Relaxed structures from a DFT study of Al(C2H5)3 adsorbed on Al-terminated θ-CuAl2(001) precovered with 6.2 C2H5 per nm²

They can include metastable forms and reference structures, such as a clean host or a free molecule. Learned potentials proposed many of the starting structures, and made any amorphous part.

A slab (Al65C24Cu24H60), relaxed in rev-vdW-DF2 with the first 48 atoms held:
173
Lattice="12.0884 0 0 0 12.0884 0 0 0 27.5" pbc="T T F"
Al 3.979 0.957 6
Al 10.023 0.957 6
Al 0.957 2.065 6
Al 7.001 2.065 6
Al 5.088 3.979 6
Al 11.132 3.979 6
Al 2.065 5.088 6
Al 8.11 5.088 6
Al 3.979 7.001 6
Al 10.023 7.001 6
Al 0.957 8.11 6
Al 7.001 8.11 6
Al 5.088 10.023 6
Al 11.132 10.023 6
Al 2.065 11.132 6
Al 8.11 11.132 6
Cu 0 0 7.218
Cu 6.044 0 7.218
Cu 3.022 3.022 7.218
Cu 9.066 3.022 7.218
Cu 0 6.044 7.218
Cu 6.044 6.044 7.218
Cu 3.022 9.066 7.218
Cu 9.066 9.066 7.218
Al 2.065 0.957 8.435
Al 8.11 0.957 8.435
Al 5.088 2.065 8.435
Al 11.132 2.065 8.435
Al 0.957 3.979 8.435
Al 7.001 3.979 8.435
Al 3.979 5.088 8.435
Al 10.023 5.088 8.435
Al 2.065 7.001 8.435
Al 8.11 7.001 8.435
Al 5.088 8.11 8.435
Al 11.132 8.11 8.435
Al 0.957 10.023 8.435
Al 7.001 10.023 8.435
Al 3.979 11.132 8.435
Al 10.023 11.132 8.435
Cu 0 0 9.653
Cu 6.044 0 9.653
Cu 3.022 3.022 9.653
Cu 9.066 3.022 9.653
Cu 0 6.044 9.653
Cu 6.044 6.044 9.653
Cu 3.022 9.066 9.653
Cu 9.066 9.066 9.653
Al 0.892 2.09 10.723
Al 3.964 0.927 10.779
Al 5.107 3.935 10.846
Al 11.079 4.015 10.842
Al 8.075 5.02 10.832
Al 2.087 5.131 10.781
Al 10.001 6.94 10.782
Al 6.952 8.124 10.769
Al 11.16 10.002 10.818
Al 8.157 11.163 10.772
Al 10.08 1.002 10.865
Al 7.014 2.072 10.899
Al 4.025 7.059 10.891
Al 1.023 8.082 10.865
Al 5.055 10.057 10.865
Al 2.036 11.064 10.881
Cu 2.995 3 12.078
Cu 0.014 6.015 12.125
Cu 6.055 6.004 12.132
Cu 9.108 9.055 12.087
Cu 6.036 0.034 12.156
Cu 9.12 3.023 12.202
Cu 12.022 12 12.185
Cu 3.067 9.079 12.25
Al 2.09 0.79 12.936
Al 3.789 5.205 12.948
Al 8.316 0.72 12.988
Al 0.744 3.697 12.966
Al 8.278 6.93 12.997
Al 11.322 8.239 12.969
Al 6.92 9.82 12.958
Al 4.556 1.572 13.496
Al 7.441 4.434 13.523
Al 1.885 7.144 13.527
Al 10.233 4.982 13.58
Al 4.996 7.872 13.553
Al 1.146 10.11 13.593
Al 4.332 10.847 13.614
Al 10.141 10.817 13.603
Al 10.967 1.747 13.671
H 6.94 2.623 15.18
H 4.702 3.387 15.21
C 4.434 2.328 15.348
H 2.26 2.603 15.319
H 11.439 6.132 15.325
C 7.323 3.644 15.355
C 1.287 10.916 15.443
H 0.408 11.579 15.421
H 2.148 11.599 15.432
C 10.847 5.215 15.483
C 1.78 6.983 15.537
C 5.143 7.46 15.525
H 9.207 8.341 15.459
H 6.461 0.245 15.614
H 8.395 3.492 15.557
H 1.525 4.806 15.551
H 7.29 7.07 15.599
C 9.971 10.389 15.575
H 6.908 10.632 15.565
C 4.739 10.969 15.604
C 10.599 1.75 15.663
H 9.96 2.645 15.734
H 11.591 4.434 15.698
H 4.856 6.406 15.659
H 10.943 8.436 15.783
H 9.939 0.908 15.925
H 3.178 5.332 15.87
H 0.779 7.283 15.885
H 9.013 10.856 15.865
H 5.192 1.904 16.023
C 3.056 2.248 15.997
H 2.476 7.722 15.958
H 6.856 8.733 16.026
C 9.974 8.922 15.995
C 6.172 11.338 15.988
H 4.056 11.72 16.028
C 2.122 5.586 16.05
C 6.532 7.688 16.113
H 4.399 8.049 16.084
H 4.457 10.015 16.075
H 10.743 10.942 16.131
H 2.79 1.225 16.297
H 0.322 2.713 16.449
H 5.643 4.61 16.422
H 9.132 6.121 16.509
C 6.676 4.276 16.589
C 11.727 1.885 16.689
C 9.956 5.419 16.706
C 1.302 10.129 16.749
H 0.255 0.977 16.761
H 0.5 9.383 16.816
H 3.001 2.872 16.907
H 7.244 5.146 16.934
H 2.26 9.615 16.913
H 9.514 4.477 17.062
H 1.942 5.481 17.134
H 9.78 8.793 17.076
H 6.319 11.339 17.083
H 6.58 7.419 17.183
H 6.645 3.555 17.424
H 10.539 5.835 17.547
H 1.163 10.851 17.588
H 11.321 2.08 17.696
H 3.441 11.96 18.331
H 1.693 7.371 18.431
H 10.643 11.449 18.394
H 11.54 8.496 19.007
H 3.584 9.54 19.177
H 0.546 0.605 19.442
H 0.64 6.294 19.367
C 1.194 7.248 19.405
C 3.733 11.708 19.364
H 4.836 11.735 19.398
C 10.696 11.691 19.469
H 10.102 0.52 19.619
C 0.291 8.448 19.728
Al 1.182 10.216 19.75
C 3.158 10.35 19.799
C 0.061 11.839 19.949
H 3.37 0.439 20.003
H 10.175 10.878 20
H 1.992 7.128 20.155
H 11.887 8.296 20.707
H 3.5 10.117 20.826
H 0.069 0.027 21.021

A slab (Al65C24Cu24H60), relaxed in rev-vdW-DF2 with the first 48 atoms held:
173
Lattice="12.0884 0 0 0 12.0884 0 0 0 27.5" pbc="T T F"
Al 3.979 0.957 6
Al 10.023 0.957 6
Al 0.957 2.065 6
Al 7.001 2.065 6
Al 5.088 3.979 6
Al 11.132 3.979 6
Al 2.065 5.088 6
Al 8.11 5.088 6
Al 3.979 7.001 6
Al 10.023 7.001 6
Al 0.957 8.11 6
Al 7.001 8.11 6
Al 5.088 10.023 6
Al 11.132 10.023 6
Al 2.065 11.132 6
Al 8.11 11.132 6
Cu 0 0 7.218
Cu 6.044 0 7.218
Cu 3.022 3.022 7.218
Cu 9.066 3.022 7.218
Cu 0 6.044 7.218
Cu 6.044 6.044 7.218
Cu 3.022 9.066 7.218
Cu 9.066 9.066 7.218
Al 2.065 0.957 8.435
Al 8.11 0.957 8.435
Al 5.088 2.065 8.435
Al 11.132 2.065 8.435
Al 0.957 3.979 8.435
Al 7.001 3.979 8.435
Al 3.979 5.088 8.435
Al 10.023 5.088 8.435
Al 2.065 7.001 8.435
Al 8.11 7.001 8.435
Al 5.088 8.11 8.435
Al 11.132 8.11 8.435
Al 0.957 10.023 8.435
Al 7.001 10.023 8.435
Al 3.979 11.132 8.435
Al 10.023 11.132 8.435
Cu 0 0 9.653
Cu 6.044 0 9.653
Cu 3.022 3.022 9.653
Cu 9.066 3.022 9.653
Cu 0 6.044 9.653
Cu 6.044 6.044 9.653
Cu 3.022 9.066 9.653
Cu 9.066 9.066 9.653
Al 6.93 8.149 10.746
Al 3.946 0.915 10.776
Al 10.049 0.972 10.832
Al 7.023 2.045 10.822
Al 11.186 3.941 10.821
Al 5.091 3.968 10.794
Al 2.092 5.108 10.752
Al 10 6.974 10.795
Al 5.043 10.046 10.842
Al 2.032 11.089 10.788
Al 8.112 11.157 10.776
Al 0.951 2.073 10.871
Al 8.035 5 10.902
Al 4.022 7.008 10.853
Al 0.959 8.141 10.886
Al 11.156 10.002 10.86
Cu 5.99 0 12.105
Cu 3.059 3.011 12.105
Cu 12.06 6.122 12.149
Cu 9.073 9.018 12.113
Cu 9.028 2.937 12.189
Cu 5.959 5.928 12.195
Cu 3.094 9.032 12.157
Cu 12.045 12.086 12.159
Al 5.306 2.279 12.949
Al 2.24 0.803 12.951
Al 9.945 5.076 12.953
Al 2.266 6.801 12.986
Al 8.001 6.957 12.994
Al 6.85 9.878 12.962
Al 9.767 11.171 12.991
Al 1.193 4.216 13.211
Al 1.331 10.306 13.337
Al 4.971 7.889 13.514
Al 4.187 10.979 13.545
Al 7.785 0.983 13.572
Al 10.589 1.563 13.56
Al 4.078 4.83 13.647
Al 10.583 7.646 13.611
Al 7.215 4.114 13.723
H 0.612 2.647 15.129
C 0.984 3.681 15.107
H 1.309 7.603 15.196
C 0.989 9.767 15.225
H 11.99 9.717 15.361
C 7.263 0.906 15.526
H 4.137 1.342 15.541
H 8.852 3.539 15.477
H 2.028 3.61 15.45
H 8.655 5.27 15.535
C 5.135 7.829 15.521
H 6.167 0.998 15.554
C 10.615 1.63 15.572
C 8.083 4.326 15.572
C 4.459 4.519 15.609
H 7.032 6.729 15.607
C 10.45 7.715 15.628
H 9.018 9.379 15.588
C 4.199 11.222 15.558
H 11.222 4.729 15.655
H 5.447 4.997 15.694
C 1.65 8.5 15.749
H 2.741 8.533 15.656
H 7.201 8.492 15.66
H 2.575 0.577 15.832
H 9.566 1.444 15.834
H 4.662 3.445 15.756
H 9.84 6.816 15.826
H 1.323 10.637 15.816
H 7.331 10.817 15.768
H 11.303 11.662 15.843
H 10.838 2.635 15.95
H 4.486 7.058 15.947
H 4.758 8.793 15.892
H 5.222 11.068 15.93
C 3.655 0.481 16.038
H 7.641 1.794 16.049
C 0.17 4.601 16.013
C 6.572 7.654 15.994
H 3.591 10.418 16.001
H 0.471 0.783 16.143
H 0.612 5.607 16.056
H 11.418 7.514 16.105
C 11.483 0.579 16.249
C 9.769 8.933 16.256
H 8.79 11.639 16.332
C 7.695 11.731 16.27
H 2.905 5.868 16.448
H 10.487 9.73 16.496
C 3.559 5.034 16.748
H 1.415 8.316 16.812
H 6.747 3.357 17.043
H 0.113 4.226 17.05
C 7.43 4.213 16.956
H 3.792 0.621 17.124
H 2.902 4.244 17.135
H 6.654 7.614 17.096
H 6.853 5.112 17.216
H 9.257 8.68 17.199
H 11.235 0.51 17.332
H 7.305 11.706 17.304
H 4.163 5.388 17.601
H 1.788 2.32 17.726
H 8.206 4.095 17.732
H 1.911 10.909 18.094
H 9.762 2.058 18.336
H 11.752 9.724 18.399
C 1.61 2.261 18.817
C 1.35 10.973 19.046
H 1.065 3.187 19.073
Al 0.488 0.664 19.165
H 0.966 8.799 19.168
C 0.421 9.758 19.198
H 3.538 1.323 19.325
H 3.607 3.094 19.279
C 9.945 2.077 19.423
C 2.966 2.238 19.55
H 10.485 3.013 19.637
H 10.164 12.01 19.669
H 2.138 10.938 19.824
C 10.737 0.842 19.887
H 8.959 2.154 19.911
H 11.959 9.784 20.151
H 2.838 2.27 20.644
H 10.828 0.858 20.991

A slab (Al65C24Cu24H60), relaxed in rev-vdW-DF2 with the first 48 atoms held:
173
Lattice="12.0884 0 0 0 12.0884 0 0 0 27.5" pbc="T T F"
Al 3.979 0.957 6
Al 10.023 0.957 6
Al 0.957 2.065 6
Al 7.001 2.065 6
Al 5.088 3.979 6
Al 11.132 3.979 6
Al 2.065 5.088 6
Al 8.11 5.088 6
Al 3.979 7.001 6
Al 10.023 7.001 6
Al 0.957 8.11 6
Al 7.001 8.11 6
Al 5.088 10.023 6
Al 11.132 10.023 6
Al 2.065 11.132 6
Al 8.11 11.132 6
Cu 0 0 7.218
Cu 6.044 0 7.218
Cu 3.022 3.022 7.218
Cu 9.066 3.022 7.218
Cu 0 6.044 7.218
Cu 6.044 6.044 7.218
Cu 3.022 9.066 7.218
Cu 9.066 9.066 7.218
Al 2.065 0.957 8.435
Al 8.11 0.957 8.435
Al 5.088 2.065 8.435
Al 11.132 2.065 8.435
Al 0.957 3.979 8.435
Al 7.001 3.979 8.435
Al 3.979 5.088 8.435
Al 10.023 5.088 8.435
Al 2.065 7.001 8.435
Al 8.11 7.001 8.435
Al 5.088 8.11 8.435
Al 11.132 8.11 8.435
Al 0.957 10.023 8.435
Al 7.001 10.023 8.435
Al 3.979 11.132 8.435
Al 10.023 11.132 8.435
Cu 0 0 9.653
Cu 6.044 0 9.653
Cu 3.022 3.022 9.653
Cu 9.066 3.022 9.653
Cu 0 6.044 9.653
Cu 6.044 6.044 9.653
Cu 3.022 9.066 9.653
Cu 9.066 9.066 9.653
Al 9.983 6.927 10.717
Al 11.193 9.97 10.741
Al 4.057 1 10.845
Al 9.984 0.984 10.817
Al 0.92 2.142 10.767
Al 2.065 5.082 10.754
Al 4.018 7.035 10.819
Al 8.083 11.149 10.818
Al 2.15 11.168 10.789
Al 5.144 3.927 10.852
Al 11.092 4.03 10.884
Al 8.035 5.021 10.869
Al 1.029 8.056 10.879
Al 6.942 8.146 10.864
Al 7.031 2.035 10.988
Al 5.083 10.052 10.99
Cu 9.084 9.094 12.038
Cu 0.02 0.043 12.068
Cu 3.018 3.015 12.065
Cu 9.039 3.08 12.244
Cu 0.096 6.001 12.153
Cu 6.039 6.028 12.177
Cu 3.041 9.052 12.183
Cu 6.072 12.083 12.248
Al 3.688 5.238 12.901
Al 8.393 6.959 12.945
Al 2.127 0.843 13.002
Al 11.298 2.21 12.999
Al 11.146 8.133 12.975
Al 0.874 10.045 13.022
Al 10.014 11.274 12.952
Al 8.071 1.09 13.496
Al 4.664 1.685 13.504
Al 10.366 4.976 13.533
Al 7.489 10.363 13.463
Al 4.046 11.02 13.466
Al 1.223 4.04 13.581
Al 1.746 7.272 13.624
Al 4.604 7.67 13.598
Al 7.553 4.607 13.707
H 3.85 3.49 14.911
H 5.588 3.56 14.922
C 4.745 2.879 15.123
H 6.14 6.767 15.312
H 7.24 8.587 15.279
H 9.746 9.246 15.287
C 7.59 9.633 15.339
H 5.087 9.658 15.318
C 4.218 10.329 15.319
H 2.052 2.521 15.392
C 8.063 0.973 15.504
C 1.429 3.429 15.524
C 10.86 5.205 15.478
H 11.955 5.259 15.496
H 4.536 6.121 15.482
C 5.096 7.078 15.479
H 3.353 9.662 15.451
H 10.708 7.365 15.588
C 1.514 7.639 15.603
H 1.405 9.856 15.648
C 7.682 4.279 15.693
H 7.79 12.021 15.733
H 10.208 0.632 15.764
H 0.428 3.048 15.79
H 7.372 3.237 15.799
H 8.774 4.246 15.795
H 9.737 2.33 15.916
H 7.258 1.569 15.951
H 9.209 6.549 16.027
H 0.892 6.82 15.99
H 2.516 7.454 16.018
H 11.967 9.046 15.998
C 8.986 9.668 15.966
H 6.877 10.16 15.992
C 9.414 1.302 16.14
H 10.608 4.317 16.078
C 10.304 6.478 16.102
C 0.966 8.965 16.137
H 9.305 10.691 16.209
H 2.898 4.824 16.399
H 5.233 11.906 16.426
C 4.322 11.293 16.489
H 3.465 11.983 16.514
C 4.73 2.482 16.596
C 1.979 4.279 16.669
H 0.186 0.713 16.814
H 3.826 1.909 16.845
H 5.591 1.867 16.888
H 6.013 5.033 16.893
C 7.109 5.061 16.872
H 7.406 6.119 16.882
C 4.969 7.726 16.858
H 9.027 9.081 16.9
H 1.249 5.025 17.012
H 3.986 8.181 17.039
H 5.72 8.512 17.017
H 9.399 1.197 17.238
H 4.739 3.372 17.245
H 10.576 6.58 17.169
H 1.167 9.082 17.217
H 4.346 10.768 17.461
H 2.253 3.669 17.555
H 5.125 6.972 17.648
H 1.56 12.069 17.642
C 0.59 0.478 17.814
H 7.468 4.619 17.819
H 10.935 3.534 18.014
H 11.518 10.683 17.953
C 11.727 11.591 18.544
H 10.753 12.053 18.77
Al 0.804 2.128 18.894
C 11.37 3.386 19.019
H 3.887 1.145 19.11
H 0.295 5.333 19.127
H 0.064 11.253 19.504
H 10.576 2.852 19.579
C 11.637 4.745 19.686
H 10.728 5.365 19.76
H 2.813 3.283 20.017
C 3.383 1.179 20.089
C 2.33 2.297 20.147
H 2.932 0.186 20.244
H 12.032 4.626 20.707
H 4.169 1.299 20.853
H 1.892 2.345 21.164

A slab (Al65C24Cu24H60), relaxed in rev-vdW-DF2 with the first 48 atoms held:
173
Lattice="12.0884 0 0 0 12.0884 0 0 0 27.5" pbc="T T F"
Al 3.979 0.957 6
Al 10.023 0.957 6
Al 0.957 2.065 6
Al 7.001 2.065 6
Al 5.088 3.979 6
Al 11.132 3.979 6
Al 2.065 5.088 6
Al 8.11 5.088 6
Al 3.979 7.001 6
Al 10.023 7.001 6
Al 0.957 8.11 6
Al 7.001 8.11 6
Al 5.088 10.023 6
Al 11.132 10.023 6
Al 2.065 11.132 6
Al 8.11 11.132 6
Cu 0 0 7.218
Cu 6.044 0 7.218
Cu 3.022 3.022 7.218
Cu 9.066 3.022 7.218
Cu 0 6.044 7.218
Cu 6.044 6.044 7.218
Cu 3.022 9.066 7.218
Cu 9.066 9.066 7.218
Al 2.065 0.957 8.435
Al 8.11 0.957 8.435
Al 5.088 2.065 8.435
Al 11.132 2.065 8.435
Al 0.957 3.979 8.435
Al 7.001 3.979 8.435
Al 3.979 5.088 8.435
Al 10.023 5.088 8.435
Al 2.065 7.001 8.435
Al 8.11 7.001 8.435
Al 5.088 8.11 8.435
Al 11.132 8.11 8.435
Al 0.957 10.023 8.435
Al 7.001 10.023 8.435
Al 3.979 11.132 8.435
Al 10.023 11.132 8.435
Cu 0 0 9.653
Cu 6.044 0 9.653
Cu 3.022 3.022 9.653
Cu 9.066 3.022 9.653
Cu 0 6.044 9.653
Cu 6.044 6.044 9.653
Cu 3.022 9.066 9.653
Cu 9.066 9.066 9.653
Al 0.892 2.09 10.723
Al 3.964 0.927 10.778
Al 5.107 3.935 10.847
Al 11.079 4.014 10.842
Al 8.074 5.02 10.832
Al 2.088 5.131 10.78
Al 10 6.94 10.782
Al 6.953 8.123 10.768
Al 11.16 10.002 10.819
Al 8.157 11.163 10.771
Al 10.08 1.002 10.865
Al 7.014 2.072 10.899
Al 4.025 7.059 10.891
Al 1.023 8.082 10.865
Al 5.055 10.057 10.865
Al 2.036 11.063 10.88
Cu 2.995 3.001 12.078
Cu 0.014 6.015 12.125
Cu 6.054 6.005 12.132
Cu 9.109 9.055 12.087
Cu 6.037 0.034 12.155
Cu 9.12 3.023 12.202
Cu 12.023 12 12.185
Cu 3.068 9.079 12.251
Al 2.093 0.787 12.934
Al 3.788 5.206 12.949
Al 8.316 0.719 12.987
Al 0.745 3.698 12.966
Al 8.278 6.93 12.997
Al 11.322 8.238 12.969
Al 6.92 9.82 12.958
Al 4.557 1.574 13.494
Al 7.44 4.433 13.523
Al 1.884 7.143 13.528
Al 10.233 4.982 13.579
Al 4.996 7.872 13.554
Al 1.146 10.108 13.592
Al 4.333 10.849 13.613
Al 10.142 10.817 13.605
Al 10.968 1.748 13.67
H 6.938 2.622 15.178
H 4.701 3.387 15.212
C 4.433 2.328 15.347
H 2.259 2.6 15.317
H 11.439 6.132 15.324
C 7.322 3.642 15.354
C 1.29 10.916 15.442
H 0.41 11.579 15.422
H 2.151 11.6 15.426
C 10.847 5.215 15.483
C 1.78 6.982 15.538
C 5.143 7.461 15.526
H 9.215 8.341 15.467
H 6.465 0.246 15.611
H 8.394 3.489 15.556
H 1.523 4.805 15.553
H 7.291 7.068 15.596
C 9.976 10.39 15.578
H 6.912 10.633 15.562
C 4.743 10.969 15.603
C 10.6 1.75 15.662
H 9.96 2.644 15.733
H 11.591 4.434 15.697
H 4.855 6.408 15.661
H 10.952 8.44 15.786
H 9.941 0.908 15.923
H 3.177 5.329 15.871
H 0.781 7.284 15.888
H 9.016 10.855 15.868
H 5.191 1.903 16.022
C 3.055 2.247 15.995
H 2.478 7.72 15.958
H 6.859 8.731 16.023
C 9.983 8.924 16
C 6.176 11.338 15.984
H 4.059 11.719 16.03
C 2.121 5.585 16.052
C 6.534 7.686 16.111
H 4.402 8.052 16.085
H 4.463 10.014 16.073
H 10.746 10.946 16.133
H 2.789 1.223 16.294
H 0.322 2.714 16.449
H 5.643 4.611 16.42
H 9.133 6.12 16.509
C 6.674 4.273 16.588
C 11.728 1.885 16.688
C 9.956 5.418 16.705
C 1.312 10.132 16.749
H 0.257 0.979 16.761
H 0.508 9.388 16.824
H 2.998 2.87 16.906
H 7.244 5.141 16.935
H 2.269 9.615 16.907
H 9.514 4.476 17.06
H 1.941 5.48 17.136
H 9.792 8.797 17.081
H 6.324 11.34 17.079
H 6.583 7.418 17.181
H 6.64 3.551 17.422
H 10.54 5.832 17.547
H 1.182 10.857 17.587
H 11.322 2.08 17.696
H 3.458 12.029 18.336
H 1.761 7.4 18.434
H 10.674 11.448 18.408
H 11.598 8.507 19.026
H 3.636 9.599 19.15
H 0.573 0.623 19.438
H 0.716 6.315 19.37
C 1.265 7.272 19.41
C 3.763 11.766 19.363
H 4.866 11.804 19.387
C 10.731 11.694 19.481
H 10.132 0.52 19.631
C 0.356 8.466 19.739
Al 1.231 10.242 19.753
C 3.207 10.396 19.786
H 3.397 0.485 20.017
H 10.22 10.88 20.018
C 0.099 11.856 19.952
H 2.066 7.154 20.157
H 11.962 8.31 20.723
H 3.561 10.153 20.807
H 0.111 0.05 21.023

A slab (Al65C24Cu24H60), relaxed in rev-vdW-DF2 with the first 48 atoms held:
173
Lattice="12.0884 0 0 0 12.0884 0 0 0 27.5" pbc="T T F"
Al 3.979 0.957 6
Al 10.023 0.957 6
Al 0.957 2.065 6
Al 7.001 2.065 6
Al 5.088 3.979 6
Al 11.132 3.979 6
Al 2.065 5.088 6
Al 8.11 5.088 6
Al 3.979 7.001 6
Al 10.023 7.001 6
Al 0.957 8.11 6
Al 7.001 8.11 6
Al 5.088 10.023 6
Al 11.132 10.023 6
Al 2.065 11.132 6
Al 8.11 11.132 6
Cu 0 0 7.218
Cu 6.044 0 7.218
Cu 3.022 3.022 7.218
Cu 9.066 3.022 7.218
Cu 0 6.044 7.218
Cu 6.044 6.044 7.218
Cu 3.022 9.066 7.218
Cu 9.066 9.066 7.218
Al 2.065 0.957 8.435
Al 8.11 0.957 8.435
Al 5.088 2.065 8.435
Al 11.132 2.065 8.435
Al 0.957 3.979 8.435
Al 7.001 3.979 8.435
Al 3.979 5.088 8.435
Al 10.023 5.088 8.435
Al 2.065 7.001 8.435
Al 8.11 7.001 8.435
Al 5.088 8.11 8.435
Al 11.132 8.11 8.435
Al 0.957 10.023 8.435
Al 7.001 10.023 8.435
Al 3.979 11.132 8.435
Al 10.023 11.132 8.435
Cu 0 0 9.653
Cu 6.044 0 9.653
Cu 3.022 3.022 9.653
Cu 9.066 3.022 9.653
Cu 0 6.044 9.653
Cu 6.044 6.044 9.653
Cu 3.022 9.066 9.653
Cu 9.066 9.066 9.653
Al 9.986 6.925 10.716
Al 11.198 9.964 10.741
Al 4.046 0.992 10.83
Al 9.973 0.968 10.804
Al 0.916 2.148 10.775
Al 5.142 3.93 10.847
Al 2.07 5.084 10.754
Al 4.021 7.038 10.837
Al 8.08 11.148 10.81
Al 2.143 11.153 10.787
Al 11.091 4.032 10.879
Al 8.032 5.024 10.865
Al 1.045 8.046 10.917
Al 6.939 8.149 10.867
Al 7.02 2.038 10.971
Al 5.076 10.051 10.997
Cu 9.086 9.08 12.031
Cu 0.009 0.043 12.068
Cu 3.021 3.009 12.053
Cu 6.049 0.006 12.233
Cu 9.023 3.079 12.232
Cu 0.086 6 12.154
Cu 6.042 6.032 12.191
Cu 3.041 9.042 12.213
Al 3.709 5.207 12.912
Al 8.403 6.945 12.941
Al 2.143 0.82 12.967
Al 11.245 2.189 12.97
Al 11.149 8.142 12.984
Al 0.876 10.049 13.042
Al 10.005 11.24 12.962
Al 7.414 10.317 13.383
Al 8.062 1.069 13.452
Al 4.661 1.699 13.508
Al 1.219 4.029 13.538
Al 10.382 4.967 13.545
Al 4.056 11.022 13.5
Al 4.604 7.661 13.613
Al 7.572 4.594 13.702
Al 1.772 7.103 13.696
H 5.484 3.673 14.835
H 3.76 3.45 14.927
C 4.716 2.929 15.112
H 7.081 8.479 15.097
H 1.917 2.275 15.184
C 7.4 9.53 15.226
H 9.568 9.196 15.346
C 1.3 3.172 15.407
H 5.897 6.541 15.361
C 4.065 10.518 15.425
C 8.017 0.938 15.453
C 10.905 5.235 15.483
H 12.003 5.308 15.495
C 4.93 7.04 15.529
H 0.664 8.526 15.519
H 4.549 9.536 15.486
H 0.279 2.78 15.563
H 4.197 6.21 15.56
C 1.557 7.879 15.57
H 2.403 8.583 15.557
H 2.994 10.326 15.62
H 10.136 0.499 15.735
C 7.702 4.28 15.691
H 10.837 7.402 15.663
H 7.686 11.997 15.659
H 7.289 3.279 15.846
H 8.789 4.138 15.768
H 9.256 6.641 15.85
H 6.62 10.012 15.83
H 7.236 1.575 15.884
H 9.733 2.211 15.939
C 8.738 9.57 15.969
H 0.17 0.414 16.139
C 9.366 1.188 16.122
H 10.66 4.358 16.104
C 10.325 6.516 16.076
H 9.005 10.589 16.279
H 5.57 11.892 16.26
C 4.599 11.441 16.511
C 4.812 2.614 16.602
H 2.705 4.41 16.564
H 3.897 0.176 16.687
C 1.785 3.821 16.696
H 7.511 6.225 16.734
H 11.787 10.1 16.716
H 1.662 11.747 16.693
C 7.238 5.167 16.846
H 3.938 2.048 16.943
H 5.698 2.025 16.875
C 1.564 7.158 16.917
C 4.939 7.732 16.892
H 8.716 8.947 16.881
H 6.15 5.129 16.976
H 2.44 6.509 17.042
H 5.776 8.436 16.997
C 0.66 12.071 17.03
H 1.024 4.479 17.128
H 0.669 6.543 17.066
H 4.013 8.284 17.099
H 9.328 1.049 17.216
H 4.842 3.541 17.198
H 10.437 6.57 17.174
H 2.042 3.073 17.478
C 11.952 10.841 17.518
H 4.721 10.914 17.475
H 5.05 6.983 17.695
H 1.587 7.893 17.741
H 7.691 4.817 17.792
H 11.047 2.988 17.922
H 10.955 11.119 17.899
H 0.387 10.315 18.334
Al 0.829 1.335 18.475
C 11.429 2.579 18.876
H 2.87 11.167 19.128
H 3.27 1.613 19.237
H 10.584 1.984 19.274
H 0.482 4.361 19.475
C 2.379 1.147 19.7
C 11.751 3.726 19.849
H 10.886 4.387 20.022
C 2.7 11.766 20.038
H 2.208 1.722 20.627
H 1.876 11.285 20.588
H 3.603 11.666 20.662
H 12.071 3.347 20.832
